Relaxed surfaces of HgAl2S4 (Fd-3m)

Miller indices refer to the conventional cell with roughly a = 10.3 Å. A slab's termination, or an adsorbate's site, needn't be the most stable one. Unless it was free, the lattice is the bulk crystal's, which may come from another functional.

A (311) slab (24 Al, 12 Hg and 48 S atoms), relaxed in r2SCAN+rVV10 with the first 30 atoms held:
84
Lattice="12.5964 0 0 4.1988 13.9259 0 0 0 23.4431" pbc="T T F"
Al 13.646 5.38 10.171
Al 15.746 12.343 10.171
S 2.224 3.353 10.808
S 3.149 6.421 10.808
S 4.323 10.316 10.808
S 5.249 13.384 10.808
S 9.696 6.571 10.9
S 11.796 13.534 10.9
S 8.522 3.127 11.176
S 10.622 10.09 11.176
Hg 5.249 0.316 11.334
Hg 7.348 7.279 11.334
Al 9.447 0.949 11.722
Al 4.199 4.431 11.722
Al 10.497 4.431 11.722
Al 11.547 7.912 11.722
Al 6.298 11.394 11.722
Al 12.596 11.394 11.722
Hg 1.05 1.582 12.109
Hg 3.149 8.545 12.109
S 12.472 5.734 12.267
S 14.571 12.697 12.267
S 11.298 2.291 12.543
S 13.397 9.253 12.543
S 5.249 2.441 12.635
S 6.174 5.509 12.635
S 7.348 9.404 12.635
S 8.273 12.472 12.635
Al 7.348 3.481 13.272
Al 9.447 10.444 13.272
S 7.522 1.023 7.333
S 11.347 11.579 7.354
S 1.569 1.462 7.543
S 3.624 8.367 7.624
S 8.796 5.041 7.678
S 9.741 8.232 7.665
Al 7.994 7.021 7.926
S 2.218 4.968 7.96
S 4.359 12.029 7.963
Hg 14.08 9.129 8.523
Hg 12.05 1.939 8.567
Al 12.253 13.217 8.595
Al 4.008 6.197 8.705
Al 10.516 6.295 8.736
Al 5.066 9.95 8.671
Hg 9.527 10.97 8.708
Al 3.135 2.829 8.774
Hg 7.713 2.821 8.836
Al 6.263 13.398 8.757
S 6.163 7.615 9.015
S 4.073 0.654 9.089
S 5.102 4.161 9.375
S 7.155 11.127 9.354
S 10.401 0.444 9.536
S 11.605 4.292 9.483
S 12.539 7.4 9.484
S 13.739 11.304 9.577
S 8.494 1.455 13.907
S 9.354 4.52 13.866
S 10.554 8.425 13.959
S 11.489 11.533 13.96
S 3.342 4.698 14.089
S 5.395 11.664 14.069
S 2.225 1.245 14.355
S 4.334 8.21 14.428
Hg 15.38 13.003 14.607
Al 4.234 2.427 14.686
Hg 13.567 4.855 14.735
Al 12.577 9.53 14.707
Al 6.489 9.628 14.738
Al 7.362 12.996 14.669
Al 10.84 2.608 14.848
Al 5.431 5.875 14.772
Hg 9.014 6.696 14.92
Hg 11.044 13.886 14.876
S 6.138 3.796 15.48
Al 15.099 8.804 15.517
S 8.279 10.857 15.483
S 6.873 7.457 15.819
S 13.352 7.593 15.779
S 14.297 10.784 15.765
S 4.729 0.437 15.9
S 11.373 0.876 16.11
S 11.746 4.246 16.089

A (311) slab (24 Al, 12 Hg and 48 S atoms), relaxed in r2SCAN+rVV10 with the first 45 atoms held:
84
Lattice="12.5964 0 0 4.1988 13.9259 0 0 0 23.4431" pbc="T T F"
S 7.522 1.023 6.083
S 11.347 11.579 6.104
S 1.569 1.462 6.293
S 8.796 5.041 6.428
S 9.741 8.232 6.415
S 3.624 8.367 6.374
S 2.218 4.968 6.71
Al 7.994 7.021 6.676
S 4.359 12.029 6.713
Hg 12.05 1.939 7.317
Hg 14.08 9.129 7.273
Al 12.253 13.217 7.345
Al 5.066 9.95 7.421
Al 3.135 2.829 7.524
Al 4.008 6.197 7.455
Al 10.516 6.295 7.486
Hg 9.527 10.97 7.458
Al 6.263 13.398 7.507
Hg 7.713 2.821 7.586
S 4.073 0.654 7.839
S 6.163 7.615 7.765
S 5.102 4.161 8.125
S 7.155 11.127 8.104
S 11.605 4.292 8.233
S 12.539 7.4 8.234
S 10.401 0.444 8.286
S 13.739 11.304 8.327
Al 13.646 5.38 8.921
Al 15.746 12.343 8.921
S 2.224 3.353 9.558
S 3.149 6.421 9.558
S 4.323 10.316 9.558
S 5.249 13.384 9.558
S 9.696 6.571 9.65
S 11.796 13.534 9.65
S 8.522 3.127 9.926
S 10.622 10.09 9.926
Hg 5.249 0.316 10.084
Hg 7.348 7.279 10.084
Al 9.447 0.949 10.472
Al 4.199 4.431 10.472
Al 10.497 4.431 10.472
Al 11.547 7.912 10.472
Al 6.298 11.394 10.472
Al 12.596 11.394 10.472
Hg 3.225 8.515 10.916
S 12.483 5.75 11.034
Hg 1.253 1.53 11.065
S 14.59 12.686 11.061
S 13.439 9.248 11.207
S 11.392 2.329 11.292
S 5.278 2.448 11.301
S 6.184 5.479 11.287
S 7.397 9.413 11.252
S 8.324 12.423 11.282
Al 9.521 10.448 12.045
Al 7.352 3.379 12.081
S 8.521 1.406 12.635
S 9.365 4.465 12.633
S 10.621 8.415 12.707
S 11.55 11.51 12.703
S 3.406 4.679 12.83
S 5.473 11.646 12.802
S 2.306 1.203 13.239
S 4.407 8.206 13.177
Al 4.331 2.388 13.408
Hg 13.632 4.968 13.444
Al 5.505 5.848 13.44
Al 12.674 9.52 13.389
Al 6.569 9.588 13.381
Al 7.469 12.928 13.367
Hg 15.364 13.138 13.362
Al 10.956 2.736 13.568
Hg 11.12 13.833 13.616
Hg 9.146 6.657 13.674
S 6.193 3.757 14.204
S 8.362 10.805 14.177
Al 15.193 8.852 14.27
S 6.953 7.421 14.474
S 13.453 7.624 14.516
S 14.363 10.819 14.463
S 4.818 0.38 14.623
S 11.816 4.374 14.827
S 11.402 0.996 14.864

A (311) slab with CO added as an adsorbate (24 Al, 1 C, 12 Hg, 1 O and 48 S atoms), relaxed in r2SCAN+rVV10 with the first 45 atoms held:
86
Lattice="12.5964 0 0 4.1988 13.9259 0 0 0 23.4431" pbc="T T F"
S 7.522 1.023 6.083
S 11.347 11.579 6.104
S 1.569 1.462 6.293
S 8.796 5.041 6.428
S 9.741 8.232 6.415
S 3.624 8.367 6.374
S 2.218 4.968 6.71
Al 7.994 7.021 6.676
S 4.359 12.029 6.713
Hg 12.05 1.939 7.317
Hg 14.08 9.129 7.273
Al 12.253 13.217 7.345
Al 5.066 9.95 7.421
Al 3.135 2.829 7.524
Al 4.008 6.197 7.455
Al 10.516 6.295 7.486
Hg 9.527 10.97 7.458
Al 6.263 13.398 7.507
Hg 7.713 2.821 7.586
S 4.073 0.654 7.839
S 6.163 7.615 7.765
S 5.102 4.161 8.125
S 7.155 11.127 8.104
S 11.605 4.292 8.233
S 12.539 7.4 8.234
S 10.401 0.444 8.286
S 13.739 11.304 8.327
Al 13.646 5.38 8.921
Al 15.746 12.343 8.921
S 2.224 3.353 9.558
S 3.149 6.421 9.558
S 4.323 10.316 9.558
S 5.249 13.384 9.558
S 9.696 6.571 9.65
S 11.796 13.534 9.65
S 8.522 3.127 9.926
S 10.622 10.09 9.926
Hg 5.249 0.316 10.084
Hg 7.348 7.279 10.084
Al 9.447 0.949 10.472
Al 4.199 4.431 10.472
Al 10.497 4.431 10.472
Al 11.547 7.912 10.472
Al 6.298 11.394 10.472
Al 12.596 11.394 10.472
Hg 3.28 8.497 10.966
Hg 1.273 1.52 11.071
S 12.485 5.741 11.05
S 13.472 9.237 11.145
S 14.602 12.706 11.068
S 11.399 2.321 11.228
S 7.414 9.43 11.246
S 5.297 2.449 11.293
S 6.171 5.489 11.276
S 8.317 12.441 11.279
Al 9.502 10.489 12.043
Al 7.35 3.424 12.054
S 8.524 1.433 12.646
S 9.327 4.537 12.592
S 11.575 11.492 12.691
S 3.423 4.637 12.839
S 10.68 8.417 12.753
S 5.495 11.648 12.828
S 4.493 8.172 13.144
S 2.323 1.205 13.251
Al 12.789 9.492 13.327
Hg 15.697 13.101 13.313
Al 4.347 2.422 13.393
Al 10.641 2.658 13.401
Hg 13.677 4.862 13.382
Al 6.674 9.455 13.421
Al 7.484 12.944 13.372
Al 5.761 5.961 13.48
Hg 11.168 13.77 13.643
Hg 10.637 6.342 14.003
S 6.225 3.789 14.19
S 8.391 10.84 14.169
S 7.203 7.429 14.415
Al 2.766 8.822 14.405
S 14.447 10.792 14.385
S 13.57 7.593 14.469
S 4.86 0.415 14.6
S 11.402 1.068 14.764
S 11.764 4.315 14.79
C 3.46 8.709 16.383
O 3.659 8.708 17.487

A (311) slab with CO added as an adsorbate (24 Al, 1 C, 12 Hg, 1 O and 48 S atoms), relaxed in r2SCAN+rVV10 with the first 45 atoms held:
86
Lattice="12.5964 0 0 4.1988 13.9259 0 0 0 23.4431" pbc="T T F"
S 7.522 1.023 6.083
S 11.347 11.579 6.104
S 1.569 1.462 6.293
S 8.796 5.041 6.428
S 9.741 8.232 6.415
S 3.624 8.367 6.374
S 2.218 4.968 6.71
Al 7.994 7.021 6.676
S 4.359 12.029 6.713
Hg 12.05 1.939 7.317
Hg 14.08 9.129 7.273
Al 12.253 13.217 7.345
Al 5.066 9.95 7.421
Al 3.135 2.829 7.524
Al 4.008 6.197 7.455
Al 10.516 6.295 7.486
Hg 9.527 10.97 7.458
Al 6.263 13.398 7.507
Hg 7.713 2.821 7.586
S 4.073 0.654 7.839
S 6.163 7.615 7.765
S 5.102 4.161 8.125
S 7.155 11.127 8.104
S 11.605 4.292 8.233
S 12.539 7.4 8.234
S 10.401 0.444 8.286
S 13.739 11.304 8.327
Al 13.646 5.38 8.921
Al 15.746 12.343 8.921
S 2.224 3.353 9.558
S 3.149 6.421 9.558
S 4.323 10.316 9.558
S 5.249 13.384 9.558
S 9.696 6.571 9.65
S 11.796 13.534 9.65
S 8.522 3.127 9.926
S 10.622 10.09 9.926
Hg 5.249 0.316 10.084
Hg 7.348 7.279 10.084
Al 9.447 0.949 10.472
Al 4.199 4.431 10.472
Al 10.497 4.431 10.472
Al 11.547 7.912 10.472
Al 6.298 11.394 10.472
Al 12.596 11.394 10.472
Hg 3.229 8.514 10.927
S 12.483 5.75 11.033
Hg 1.256 1.529 11.064
S 14.591 12.686 11.061
S 13.444 9.244 11.193
S 7.405 9.412 11.249
S 11.393 2.329 11.295
S 5.281 2.448 11.301
S 6.187 5.478 11.283
S 8.329 12.419 11.282
Al 9.532 10.444 12.049
Al 7.354 3.385 12.082
S 8.525 1.412 12.639
S 9.366 4.472 12.635
S 10.639 8.416 12.713
S 11.563 11.499 12.707
S 3.402 4.679 12.827
S 5.472 11.646 12.801
S 2.309 1.2 13.239
S 4.405 8.203 13.155
Al 4.332 2.39 13.405
Hg 13.621 4.979 13.431
Al 5.496 5.864 13.426
Al 12.731 9.509 13.381
Al 6.564 9.579 13.37
Al 7.473 12.925 13.365
Hg 15.372 13.136 13.355
Al 10.956 2.729 13.571
Hg 11.128 13.82 13.604
Hg 9.149 6.671 13.669
S 6.185 3.768 14.201
S 8.358 10.799 14.177
Al 2.68 8.829 14.437
S 6.951 7.423 14.481
S 13.473 7.626 14.525
S 14.382 10.808 14.451
S 4.828 0.378 14.614
S 11.822 4.362 14.832
S 11.408 0.987 14.866
C 3.346 8.741 16.421
O 3.504 8.766 17.533

A (311) slab (24 Al, 12 Hg and 48 S atoms), relaxed in r2SCAN+rVV10 with the first 45 atoms held:
84
Lattice="12.5964 0 0 4.1988 13.9259 0 0 0 23.4431" pbc="T T F"
S 7.522 1.023 6.083
S 11.347 11.579 6.104
S 1.569 1.462 6.293
S 8.796 5.041 6.428
S 9.741 8.232 6.415
S 3.624 8.367 6.374
S 2.218 4.968 6.71
Al 7.994 7.021 6.676
S 4.359 12.029 6.713
Hg 12.05 1.939 7.317
Hg 14.08 9.129 7.273
Al 12.253 13.217 7.345
Al 5.066 9.95 7.421
Al 3.135 2.829 7.524
Al 4.008 6.197 7.455
Al 10.516 6.295 7.486
Hg 9.527 10.97 7.458
Al 6.263 13.398 7.507
Hg 7.713 2.821 7.586
S 4.073 0.654 7.839
S 6.163 7.615 7.765
S 5.102 4.161 8.125
S 7.155 11.127 8.104
S 11.605 4.292 8.233
S 12.539 7.4 8.234
S 10.401 0.444 8.286
S 13.739 11.304 8.327
Al 13.646 5.38 8.921
Al 15.746 12.343 8.921
S 2.224 3.353 9.558
S 3.149 6.421 9.558
S 4.323 10.316 9.558
S 5.249 13.384 9.558
S 9.696 6.571 9.65
S 11.796 13.534 9.65
S 8.522 3.127 9.926
S 10.622 10.09 9.926
Hg 5.249 0.316 10.084
Hg 7.348 7.279 10.084
Al 9.447 0.949 10.472
Al 4.199 4.431 10.472
Al 10.497 4.431 10.472
Al 11.547 7.912 10.472
Al 6.298 11.394 10.472
Al 12.596 11.394 10.472
Hg 3.29 8.494 10.961
Hg 1.269 1.521 11.071
S 12.484 5.742 11.05
S 14.603 12.705 11.067
S 11.398 2.321 11.226
S 13.471 9.239 11.159
S 7.408 9.433 11.242
S 5.297 2.449 11.293
S 6.167 5.489 11.275
S 8.314 12.443 11.277
Al 9.495 10.494 12.038
Al 7.351 3.419 12.051
S 8.527 1.43 12.645
S 9.325 4.535 12.589
S 10.66 8.417 12.744
S 11.563 11.505 12.685
S 3.418 4.634 12.837
S 5.496 11.649 12.824
S 2.32 1.205 13.248
S 4.506 8.172 13.186
Al 12.737 9.507 13.332
Hg 15.713 13.109 13.307
Al 4.343 2.422 13.393
Al 10.642 2.66 13.401
Hg 13.675 4.849 13.39
Al 6.688 9.462 13.427
Al 7.482 12.946 13.371
Al 5.788 5.946 13.487
Hg 11.164 13.786 13.655
Hg 10.616 6.344 14.009
S 6.232 3.778 14.19
Al 2.681 8.844 14.234
S 8.398 10.846 14.168
S 7.248 7.419 14.367
S 14.43 10.808 14.385
S 13.547 7.59 14.459
S 4.853 0.419 14.604
S 11.407 1.071 14.761
S 11.756 4.32 14.79

A (311) slab (24 Al, 12 Hg and 48 S atoms), relaxed in HSE06+D4 with the first 45 atoms held:
84
Lattice="12.5964 0 0 4.1988 13.9259 0 0 0 23.4431" pbc="T T F"
S 7.522 1.023 6.083
S 11.347 11.579 6.104
S 1.569 1.462 6.293
S 8.796 5.041 6.428
S 9.741 8.232 6.415
S 3.624 8.367 6.374
S 2.218 4.968 6.71
Al 7.994 7.021 6.676
S 4.359 12.029 6.713
Hg 12.05 1.939 7.317
Hg 14.08 9.129 7.273
Al 12.253 13.217 7.345
Al 5.066 9.95 7.421
Al 3.135 2.829 7.524
Al 4.008 6.197 7.455
Al 10.516 6.295 7.486
Hg 9.527 10.97 7.458
Al 6.263 13.398 7.507
Hg 7.713 2.821 7.586
S 4.073 0.654 7.839
S 6.163 7.615 7.765
S 5.102 4.161 8.125
S 7.155 11.127 8.104
S 11.605 4.292 8.233
S 12.539 7.4 8.234
S 10.401 0.444 8.286
S 13.739 11.304 8.327
Al 13.646 5.38 8.921
Al 15.746 12.343 8.921
S 2.224 3.353 9.558
S 3.149 6.421 9.558
S 4.323 10.316 9.558
S 5.249 13.384 9.558
S 9.696 6.571 9.65
S 11.796 13.534 9.65
S 8.522 3.127 9.926
S 10.622 10.09 9.926
Hg 5.249 0.316 10.084
Hg 7.348 7.279 10.084
Al 9.447 0.949 10.472
Al 4.199 4.431 10.472
Al 10.497 4.431 10.472
Al 11.547 7.912 10.472
Al 6.298 11.394 10.472
Al 12.596 11.394 10.472
Hg 3.269 8.501 10.927
Hg 1.25 1.528 11.035
S 12.475 5.745 11.029
S 14.592 12.709 11.045
S 13.466 9.239 11.129
S 11.39 2.323 11.193
S 6.171 5.482 11.241
S 7.413 9.436 11.21
S 8.317 12.435 11.243
S 5.3 2.452 11.259
Al 7.344 3.416 12.019
Al 9.492 10.493 12.004
S 8.522 1.436 12.62
S 9.313 4.524 12.556
S 10.659 8.42 12.713
S 11.553 11.503 12.657
S 3.426 4.631 12.805
S 5.506 11.647 12.791
S 4.506 8.176 13.119
S 2.334 1.197 13.184
Al 4.343 2.421 13.342
Hg 13.684 4.886 13.328
Al 12.725 9.51 13.286
Al 7.487 12.946 13.322
Hg 15.727 13.09 13.256
Al 10.642 2.663 13.356
Al 5.777 5.941 13.436
Al 6.683 9.467 13.376
Hg 11.176 13.781 13.617
Hg 10.585 6.345 13.945
S 6.221 3.779 14.134
Al 2.678 8.852 14.149
S 8.391 10.847 14.112
S 7.227 7.423 14.307
S 14.418 10.805 14.318
S 13.557 7.597 14.385
S 4.86 0.417 14.537
S 11.43 1.066 14.685
S 11.756 4.347 14.71
